Relaxed structures: F-43m TmNiSb(100) on Pm-3m SrTiO3(100)

4 cells of TmNiSb(100) on 5 of SrTiO3(100), with [01-1] along [012]; the film is strained by −1.0% and −1.0% in the plane and +0.7% along its normal. The learned potential PET-MAD placed the film on the substrate, for up to three pairs of terminations. DFT then relaxed up to 6 Å on each side of the interface, with the rest of the substrate held and the rest of the film rigid, and the same atoms of each slab alone.

The interface (32 Ni, 75 O, 32 Sb, 25 Sr, 25 Ti and 32 Tm atoms), relaxed in r2SCAN+rVV10:
221
Lattice="3.902 7.804 0 -7.804 3.902 0 0 0 57.6" pbc="T T F"
O -1.954 1.948 6.868
O -5.856 5.85 6.868
O -1.954 5.85 6.868
O 1.948 5.85 6.868
O -1.954 9.752 6.868
Sr -7.8 3.904 7.076
Sr -3.898 3.904 7.076
Sr 0.004 3.904 7.076
Sr -3.898 7.806 7.076
Sr 0.004 7.806 7.076
O -0.001 1.949 8.814
Ti -1.95 1.952 8.768
O -5.854 3.9 8.813
O -1.952 3.9 8.813
O 1.95 3.9 8.813
Ti -5.852 5.854 8.768
O -3.903 5.851 8.814
Ti -1.95 5.854 8.768
O -0.001 5.851 8.814
Ti 1.952 5.854 8.768
O -1.952 7.802 8.813
O 1.95 7.802 8.813
O -3.903 9.753 8.814
Ti -1.95 9.756 8.768
O -0.001 9.753 8.814
O -1.952 1.949 10.779
Sr -7.802 3.903 10.822
Sr -3.9 3.903 10.822
Sr 0.002 3.903 10.822
O -5.854 5.851 10.779
O -1.952 5.851 10.779
O 1.95 5.851 10.779
Sr -3.9 7.805 10.822
Sr 0.002 7.805 10.822
O -1.952 9.753 10.779
O -3.902 1.951 12.714
Ti -1.951 1.951 12.714
O 0 1.951 12.714
O -5.853 3.902 12.714
O -1.951 3.902 12.714
O 1.951 3.902 12.714
Ti -5.853 5.853 12.714
O -3.902 5.853 12.714
Ti -1.951 5.853 12.714
O 0 5.853 12.714
Ti 1.951 5.853 12.714
O -1.951 7.804 12.714
O 1.951 7.804 12.714
O -3.902 9.755 12.714
Ti -1.951 9.755 12.714
Sr 0 0 14.665
O -1.951 1.951 14.665
Sr -3.902 3.902 14.665
Sr 0 3.902 14.665
O -5.853 5.853 14.665
O -1.951 5.853 14.665
O 1.951 5.853 14.665
Sr -3.902 7.804 14.665
Sr 0 7.804 14.665
O -1.951 9.755 14.665
O -3.902 1.951 16.616
Ti -1.951 1.951 16.616
O 0 1.951 16.616
O -5.853 3.902 16.616
O -1.951 3.902 16.616
O 1.951 3.902 16.616
Ti -5.853 5.853 16.616
O -3.902 5.853 16.616
Ti -1.951 5.853 16.616
O 0 5.853 16.616
Ti 1.951 5.853 16.616
O -1.951 7.804 16.616
O 1.951 7.804 16.616
O -3.902 9.755 16.616
Ti -1.951 9.755 16.616
Sr 0 0 18.567
O -1.951 1.951 18.567
Sr -3.902 3.902 18.567
Sr 0 3.902 18.567
O -5.853 5.853 18.567
O -1.951 5.853 18.567
O 1.951 5.853 18.567
Sr -3.902 7.804 18.567
Sr 0 7.804 18.567
O -1.951 9.755 18.567
O -5.833 3.893 20.423
O -1.969 3.911 20.423
Ti -1.956 1.96 20.474
O 0.001 1.951 20.493
Ti -5.848 5.846 20.474
Ti -1.944 5.832 20.51
O 0.015 5.853 20.505
Ti 1.952 5.853 20.493
O -3.915 9.754 20.504
Ti -1.958 9.777 20.51
O -3.875 5.868 20.575
O -5.853 7.791 20.561
O -1.949 7.804 20.641
O 1.953 7.816 20.559
O -0.025 9.74 20.576
Sr -0.035 0.026 22.41
O -1.922 2.173 22.413
Sr -3.9 3.903 22.412
Sr 0.036 3.879 22.411
O -5.877 5.629 22.413
O 1.954 5.855 22.516
Sr -0.051 7.742 22.506
Sr -3.846 7.865 22.505
O -1.772 5.629 22.57
O -2.13 9.978 22.569
O 0.002 1.951 24.143
Ti -1.966 1.854 24.234
O -3.903 1.98 24.214
O -3.898 5.823 24.222
Ti -5.836 5.953 24.234
O -5.845 7.787 24.156
O -1.948 7.801 24.179
O 1.95 7.821 24.162
Ti 1.955 5.854 24.404
Ti -2.069 5.741 24.473
Ti -1.832 9.87 24.47
O -1.961 3.805 24.899
O -5.836 3.996 24.9
O 0.101 5.965 24.907
O -3.991 9.642 24.905
Ni 0.008 1.949 26.008
Ni -1.94 7.806 26.002
Tm 0.134 6.629 27.039
Tm -4.014 8.98 27.037
Tm -2.065 3.183 27.082
Tm -5.715 4.622 27.08
Sb 1.045 3.739 27.422
Sb 2.881 7.965 27.426
Sb -2.895 6.002 27.481
Sb -0.981 9.607 27.481
Ni -0.938 4.874 28.868
Ni -4.857 6.827 28.899
Ni 0.98 8.78 28.901
Ni -2.937 10.734 28.867
Sb -1.949 2.928 30.404
Sb -5.827 4.875 30.404
Sb 0.031 6.826 30.409
Sb -3.906 8.781 30.408
Tm 0.989 3.896 30.485
Tm -2.893 5.854 30.501
Tm 2.94 7.81 30.487
Tm -0.983 9.754 30.502
Ni 0.013 1.951 32.015
Ni -3.888 3.902 32.015
Ni 1.964 5.853 32.015
Ni -1.938 7.804 32.015
Tm -1.938 2.926 33.584
Sb 0.989 3.902 33.584
Tm -5.84 4.877 33.584
Sb -2.913 5.853 33.584
Tm 0.013 6.828 33.584
Sb 2.94 7.804 33.584
Tm -3.889 8.779 33.584
Sb -0.962 9.755 33.584
Ni -0.962 4.877 35.153
Ni -4.864 6.828 35.153
Ni 0.989 8.779 35.153
Ni -2.913 10.73 35.153
Sb -1.938 2.926 36.722
Tm 0.989 3.902 36.722
Sb -5.84 4.877 36.722
Tm -2.913 5.853 36.722
Sb 0.013 6.828 36.722
Tm 2.94 7.804 36.722
Sb -3.889 8.779 36.722
Tm -0.962 9.755 36.722
Ni 0.013 1.951 38.29
Ni -3.888 3.902 38.29
Ni 1.964 5.853 38.29
Ni -1.938 7.804 38.29
Tm -1.938 2.926 39.859
Sb 0.989 3.902 39.859
Tm -5.84 4.877 39.859
Sb -2.913 5.853 39.859
Tm 0.013 6.828 39.859
Sb 2.94 7.804 39.859
Tm -3.889 8.779 39.859
Sb -0.962 9.755 39.859
Ni -0.962 4.877 41.428
Ni -4.864 6.828 41.428
Ni 0.989 8.779 41.428
Ni -2.913 10.73 41.428
Sb -1.938 2.926 42.997
Tm 0.989 3.902 42.997
Sb -5.84 4.877 42.997
Tm -2.913 5.853 42.997
Sb 0.013 6.828 42.997
Tm 2.94 7.804 42.997
Sb -3.889 8.779 42.997
Tm -0.962 9.755 42.997
Ni 0.013 1.951 44.565
Ni -3.888 3.902 44.565
Ni 1.964 5.853 44.565
Ni -1.938 7.804 44.565
Tm -1.94 2.932 46.16
Sb 0.989 3.897 46.166
Tm -5.832 4.877 46.161
Sb -2.907 5.862 46.166
Tm 0.021 6.827 46.161
Sb 2.946 7.812 46.166
Tm -3.89 8.785 46.16
Sb -0.962 9.749 46.166
Ni -0.959 4.879 47.742
Ni -4.861 6.832 47.741
Ni 0.993 8.783 47.741
Ni -2.91 10.732 47.742
Tm 0.959 3.834 49.344
Tm -2.871 5.93 49.341
Tm 2.982 7.881 49.341
Tm -0.992 9.687 49.344
Sb -1.945 2.937 49.362
Sb -5.823 4.877 49.36
Sb 0.03 6.828 49.36
Sb -3.896 8.79 49.362
Ni -3.888 3.904 50.596
Ni 1.965 5.855 50.596

The strained slab of F-43m TmNiSb(100) alone (32 Ni, 32 Sb and 32 Tm atoms), relaxed in r2SCAN+rVV10:
96
Lattice="3.902 7.804 0 -7.804 3.902 0 0 0 38.4" pbc="T T F"
Ni 0.025 1.949 7.065
Ni -1.927 7.802 7.065
Sb 1.006 3.913 8.193
Sb -2.909 5.838 8.193
Sb 2.944 7.789 8.193
Sb -0.945 9.766 8.193
Tm -1.988 2.955 8.268
Tm -5.768 4.845 8.268
Tm 0.085 6.796 8.268
Tm -3.939 8.808 8.268
Ni -0.951 4.876 9.834
Ni -4.853 6.827 9.834
Ni 1 8.778 9.834
Ni -2.902 10.728 9.834
Sb -1.934 2.929 11.37
Tm 0.995 3.891 11.361
Sb -5.82 4.872 11.37
Tm -2.897 5.861 11.361
Sb 0.033 6.823 11.37
Tm 2.956 7.812 11.361
Sb -3.885 8.782 11.37
Tm -0.956 9.744 11.361
Ni 0.025 1.949 12.928
Ni -3.877 3.9 12.928
Ni 1.976 5.851 12.928
Ni -1.926 7.802 12.928
Tm -1.926 2.925 14.496
Sb 1.001 3.9 14.496
Tm -5.828 4.875 14.496
Sb -2.901 5.851 14.496
Tm 0.025 6.826 14.496
Sb 2.952 7.802 14.496
Tm -3.877 8.777 14.496
Sb -0.95 9.753 14.496
Ni -0.95 4.875 16.065
Ni -4.852 6.827 16.065
Ni 1.001 8.777 16.065
Ni -2.901 10.729 16.065
Sb -1.926 2.925 17.634
Tm 1.001 3.9 17.634
Sb -5.828 4.875 17.634
Tm -2.901 5.851 17.634
Sb 0.025 6.826 17.634
Tm 2.952 7.802 17.634
Sb -3.877 8.777 17.634
Tm -0.95 9.753 17.634
Ni 0.025 1.949 19.203
Ni -3.877 3.9 19.203
Ni 1.976 5.851 19.203
Ni -1.926 7.802 19.203
Tm -1.926 2.925 20.771
Sb 1.001 3.9 20.771
Tm -5.828 4.875 20.771
Sb -2.901 5.851 20.771
Tm 0.025 6.826 20.771
Sb 2.952 7.802 20.771
Tm -3.877 8.777 20.771
Sb -0.95 9.753 20.771
Ni -0.95 4.875 22.34
Ni -4.852 6.827 22.34
Ni 1.001 8.777 22.34
Ni -2.901 10.729 22.34
Sb -1.926 2.925 23.909
Tm 1.001 3.9 23.909
Sb -5.828 4.875 23.909
Tm -2.901 5.851 23.909
Sb 0.025 6.826 23.909
Tm 2.952 7.802 23.909
Sb -3.877 8.777 23.909
Tm -0.95 9.753 23.909
Ni 0.025 1.949 25.477
Ni -3.877 3.9 25.477
Ni 1.976 5.851 25.477
Ni -1.926 7.802 25.477
Tm -1.928 2.93 27.072
Sb 1.001 3.895 27.078
Tm -5.821 4.875 27.073
Sb -2.896 5.86 27.078
Tm 0.032 6.826 27.073
Sb 2.957 7.811 27.078
Tm -3.879 8.783 27.072
Sb -0.95 9.748 27.078
Ni -0.947 4.877 28.654
Ni -4.849 6.83 28.653
Ni 1.004 8.781 28.653
Ni -2.898 10.73 28.654
Sb -1.933 2.935 30.274
Tm 0.97 3.832 30.256
Sb -5.811 4.875 30.273
Tm -2.859 5.928 30.253
Sb 0.042 6.826 30.273
Tm 2.994 7.879 30.253
Sb -3.884 8.788 30.274
Tm -0.981 9.685 30.256
Ni -3.876 3.902 31.508
Ni 1.977 5.853 31.508

The interface (32 Ni, 75 O, 32 Sb, 25 Sr, 25 Ti and 32 Tm atoms), relaxed in r2SCAN+rVV10:
221
Lattice="3.902 7.804 0 -7.804 3.902 0 0 0 57.6" pbc="T T F"
O -3.856 1.979 6.63
O 0.046 1.979 6.63
O -5.815 3.936 6.624
O -1.913 3.936 6.624
O -3.856 5.881 6.63
O 0.046 5.881 6.63
O -5.815 7.838 6.624
O -1.913 7.838 6.624
O 1.989 7.838 6.624
O -3.856 9.783 6.63
Ti -2.012 1.905 6.718
Ti -5.914 5.807 6.718
Ti -2.012 5.807 6.718
Ti 1.89 5.807 6.718
Ti -2.012 9.709 6.718
Sr -3.937 3.886 8.458
Sr -0.035 3.886 8.458
Sr -3.937 7.788 8.458
Sr -0.035 7.788 8.458
Sr 3.867 7.788 8.458
O -1.932 1.957 8.558
O -5.834 5.859 8.558
O -1.932 5.859 8.558
O 1.97 5.859 8.558
O -1.932 9.761 8.558
Ti -1.994 1.948 10.526
O -3.88 1.952 10.509
O 0.022 1.952 10.509
O -5.825 3.902 10.509
O -1.923 3.902 10.509
Ti -5.896 5.85 10.526
Ti -1.994 5.85 10.526
Ti 1.908 5.85 10.526
O -3.88 5.854 10.509
O 0.022 5.854 10.509
O -5.825 7.804 10.509
O -1.923 7.804 10.509
O 1.979 7.804 10.509
O -3.88 9.755 10.509
Ti -1.994 9.752 10.526
Sr 0 0 12.448
O -1.951 1.951 12.448
Sr -3.902 3.902 12.448
Sr 0 3.902 12.448
O -5.853 5.853 12.448
O -1.951 5.853 12.448
O 1.951 5.853 12.448
Sr -3.902 7.804 12.448
Sr 0 7.804 12.448
O -1.951 9.755 12.448
O -3.902 1.951 14.399
Ti -1.951 1.951 14.399
O 0 1.951 14.399
O -5.853 3.902 14.399
O -1.951 3.902 14.399
O 1.951 3.902 14.399
Ti -5.853 5.853 14.399
O -3.902 5.853 14.399
Ti -1.951 5.853 14.399
O 0 5.853 14.399
Ti 1.951 5.853 14.399
O -1.951 7.804 14.399
O 1.951 7.804 14.399
O -3.902 9.755 14.399
Ti -1.951 9.755 14.399
Sr 0 0 16.35
O -1.951 1.951 16.35
Sr -3.902 3.902 16.35
Sr 0 3.902 16.35
O -5.853 5.853 16.35
O -1.951 5.853 16.35
O 1.951 5.853 16.35
Sr -3.902 7.804 16.35
Sr 0 7.804 16.35
O -1.951 9.755 16.35
O -3.902 1.951 18.301
Ti -1.951 1.951 18.301
O 0 1.951 18.301
O -5.853 3.902 18.301
O -1.951 3.902 18.301
O 1.951 3.902 18.301
Ti -5.853 5.853 18.301
O -3.902 5.853 18.301
Ti -1.951 5.853 18.301
O 0 5.853 18.301
Ti 1.951 5.853 18.301
O -1.951 7.804 18.301
O 1.951 7.804 18.301
O -3.902 9.755 18.301
Ti -1.951 9.755 18.301
O -1.944 1.918 20.22
Sr -0.047 3.842 20.201
Sr -7.748 3.938 20.236
Sr -3.918 3.874 20.244
O -1.883 5.865 20.247
Sr -3.863 7.772 20.22
Sr -0.043 7.873 20.231
O 1.939 5.804 20.296
O -5.877 5.897 20.259
O -2.003 9.756 20.252
O -1.935 3.904 22.129
O -3.927 5.862 22.105
Ti 1.947 5.865 22.098
Ti -1.939 1.943 22.246
O 0.022 1.965 22.173
O -5.849 3.884 22.239
Ti -1.977 5.858 22.206
O -1.976 7.797 22.168
O 1.962 7.776 22.233
O -0.003 9.742 22.182
Ti -5.838 5.827 22.262
Ti -1.954 9.716 22.329
O 1.947 3.97 22.414
O 0.039 5.879 22.422
O -3.954 9.759 22.381
Sr -0.057 3.852 23.975
O -1.899 2.003 24.078
Sr -3.895 3.776 24.051
Sr -7.791 3.924 24.119
O -2.197 5.801 24.076
Sr -3.908 7.779 24.119
Sr 0.114 7.856 24.143
O -5.844 5.819 24.188
O -1.877 9.637 24.194
O 2.007 6.493 25.049
Ni -1.911 5.555 25.801
Ni -5.823 5.868 26.058
Tm 2.081 6.677 27.096
Sb -2.928 1.867 27.508
Sb -6.754 3.902 27.522
Tm -1.94 8.788 27.549
Tm -0.039 2.905 27.609
Tm -3.733 4.842 27.633
Sb -4.819 7.71 27.583
Sb -0.807 5.96 27.827
Ni -0.924 0.928 29.105
Ni -4.845 2.865 29.163
Ni 1.044 4.788 29.163
Ni -2.873 6.812 29.235
Sb 2.006 6.769 30.645
Tm -2.878 1.881 30.684
Sb 0.042 2.866 30.709
Tm -6.801 3.855 30.692
Sb -3.859 4.82 30.736
Tm -4.838 7.754 30.731
Sb -1.913 8.742 30.717
Tm -0.917 5.794 30.794
Ni -1.908 3.848 32.275
Ni -5.81 5.799 32.275
Ni 0.043 7.75 32.275
Ni -3.859 9.701 32.275
Sb -2.884 1.897 33.844
Tm 0.043 2.872 33.844
Sb -6.785 3.848 33.844
Tm -3.859 4.823 33.844
Sb -0.933 5.799 33.844
Tm 1.994 6.774 33.844
Sb -4.835 7.75 33.844
Tm -1.908 8.725 33.844
Ni -0.932 0.921 35.413
Ni -4.835 2.872 35.413
Ni 1.018 4.823 35.413
Ni -2.884 6.774 35.413
Tm -2.884 1.897 36.982
Sb 0.043 2.872 36.982
Tm -6.785 3.848 36.982
Sb -3.859 4.823 36.982
Tm -0.933 5.799 36.982
Sb 1.994 6.774 36.982
Tm -4.835 7.75 36.982
Sb -1.908 8.725 36.982
Ni -1.908 3.848 38.55
Ni -5.81 5.799 38.55
Ni 0.043 7.75 38.55
Ni -3.859 9.701 38.55
Sb -2.884 1.897 40.119
Tm 0.043 2.872 40.119
Sb -6.785 3.848 40.119
Tm -3.859 4.823 40.119
Sb -0.933 5.799 40.119
Tm 1.994 6.774 40.119
Sb -4.835 7.75 40.119
Tm -1.908 8.725 40.119
Ni -0.932 0.921 41.688
Ni -4.835 2.872 41.688
Ni 1.018 4.823 41.688
Ni -2.884 6.774 41.688
Tm -2.884 1.897 43.257
Sb 0.043 2.872 43.257
Tm -6.785 3.848 43.257
Sb -3.859 4.823 43.257
Tm -0.933 5.799 43.257
Sb 1.994 6.774 43.257
Tm -4.835 7.75 43.257
Sb -1.908 8.725 43.257
Ni -1.908 3.848 44.825
Ni -5.81 5.799 44.825
Ni 0.043 7.75 44.825
Ni -3.859 9.701 44.825
Sb -2.884 1.891 46.426
Tm 0.041 2.877 46.42
Sb -6.78 3.856 46.426
Tm -3.852 4.822 46.42
Sb -0.927 5.807 46.426
Tm 2.001 6.773 46.42
Sb -4.835 7.744 46.426
Tm -1.91 8.73 46.42
Ni -0.929 0.924 48.001
Ni -4.831 2.874 48.002
Ni 1.022 4.825 48.002
Ni -2.88 6.777 48.001
Tm -2.914 1.829 49.604
Sb 0.036 2.883 49.622
Tm -6.743 3.925 49.601
Sb -3.842 4.823 49.62
Tm -0.89 5.876 49.601
Sb 2.011 6.774 49.62
Tm -4.865 7.682 49.604
Sb -1.915 8.736 49.622
Ni -1.907 3.85 50.856
Ni -3.858 9.703 50.856
